Relaxed crystal structures

Ba3Lu2O5S (P4/mmm), relaxed in r2SCAN:
{"group": "P4/mmm", "cell": {"a": 4.306, "c": 11.406}, "sites": [["Ba", "1a", 0, 0, 0], ["Ba", "2g", 0, 0, 0.3492], ["Lu", "2h", 0.5, 0.5, 0.1822], ["O", "1c", 0.5, 0.5, 0], ["O", "4i", 0, 0.5, 0.2059], ["S", "1d", 0.5, 0.5, 0.5]]}

Lu2ZnPtO6 (P21/c), relaxed in r2SCAN:
{"group": "P2_1/n", "cell": {"a": 5.243, "b": 5.634, "c": 7.624, "beta": 90}, "sites": [["Lu", "4e", 0.9737, 0.0772, 0.2515], ["Zn", "2b", 0.5, 0, 0], ["Pt", "2c", 0.5, 0, 0.5], ["O", "4e", 0.1355, 0.4442, 0.2452], ["O", "4e", 0.6859, 0.3111, 0.0644], ["O", "4e", 0.1799, 0.1949, 0.9319]]}

Lu2CuCoO6 (P21/c), relaxed in r2SCAN:
{"group": "P2_1/n", "cell": {"a": 5.097, "b": 5.482, "c": 7.331, "beta": 90.11}, "sites": [["Lu", "4e", 0.977, 0.0788, 0.2501], ["Cu", "2b", 0.5, 0, 0], ["Co", "2c", 0.5, 0, 0.5], ["O", "4e", 0.1143, 0.4625, 0.2449], ["O", "4e", 0.6943, 0.3118, 0.0552], ["O", "4e", 0.181, 0.2014, 0.9422]]}

LuCo2InO6 (Pmc21), relaxed in r2SCAN:
{"group": "Pmc2_1", "cell": {"a": 7.302, "b": 5.077, "c": 5.333}, "sites": [["Lu", "2a", 0, 0.7285, 0.075], ["In", "2b", 0.5, 0.7695, 0.9371], ["Co", "4c", 0.2512, 0.2527, 0.0021], ["O", "2a", 0, 0.86, 0.4688], ["O", "2b", 0.5, 0.6345, 0.5515], ["O", "4c", 0.1925, 0.4434, 0.3032], ["O", "4c", 0.3083, 0.0594, 0.6983]]}

LuCo2InO6 (P21/m), no spin, relaxed in r2SCAN:
{"group": "P2_1/m", "cell": {"a": 5.327, "b": 7.29, "c": 5.071, "beta": 90.1}, "sites": [["Lu", "2e", 0.0716, 0.25, 0.9819], ["In", "2e", 0.5672, 0.25, 0.5215], ["Co", "2c", 0, 0, 0.5], ["Co", "2b", 0.5, 0, 0], ["O", "2e", 0.467, 0.25, 0.1177], ["O", "2e", 0.9506, 0.25, 0.3947], ["O", "4f", 0.3036, 0.0618, 0.6936], ["O", "4f", 0.8033, 0.0521, 0.8104]]}

LuCo2InO6 (Pmn21), no spin, relaxed in r2SCAN:
{"group": "Pmn2_1", "cell": {"a": 7.291, "b": 5.339, "c": 5.059}, "sites": [["Lu", "2a", 0, 0.8226, 0.979], ["In", "2a", 0, 0.3192, 0.522], ["Co", "4b", 0.2498, 0.7472, 0.5013], ["O", "2a", 0, 0.2137, 0.1185], ["O", "2a", 0, 0.7052, 0.3904], ["O", "4b", 0.1939, 0.0562, 0.6898], ["O", "4b", 0.1902, 0.5482, 0.8055]]}

TlLuCo2O6 (Pmc21), relaxed in r2SCAN:
{"group": "Pmc2_1", "cell": {"a": 7.381, "b": 5.17, "c": 5.342}, "sites": [["Lu", "2a", 0, 0.7308, 0.074], ["Tl", "2b", 0.5, 0.7617, 0.956], ["Co", "4c", 0.2468, 0.2511, 0.0058], ["O", "2a", 0, 0.858, 0.4719], ["O", "2b", 0.5, 0.6568, 0.549], ["O", "4c", 0.1891, 0.4497, 0.3021], ["O", "4c", 0.2933, 0.0601, 0.7009]]}

LuPt2O4 (I41/a), relaxed in r2SCAN:
{"group": "I4_1/a", "origin": 2, "cell": {"a": 5.73, "c": 9.973}, "sites": [["Lu", "4b", 0, 0.25, 0.625], ["Pt", "8c", 0, 0, 0], ["O", "16f", 0.1627, 0.9344, 0.177]]}

LuPt3O4 (Pm-3n), no spin, relaxed in r2SCAN:
{"group": "Pm-3n", "cell": {"a": 5.844}, "sites": [["Lu", "2a", 0, 0, 0], ["Pt", "6c", 0.25, 0, 0.5], ["O", "8e", 0.25, 0.25, 0.25]]}
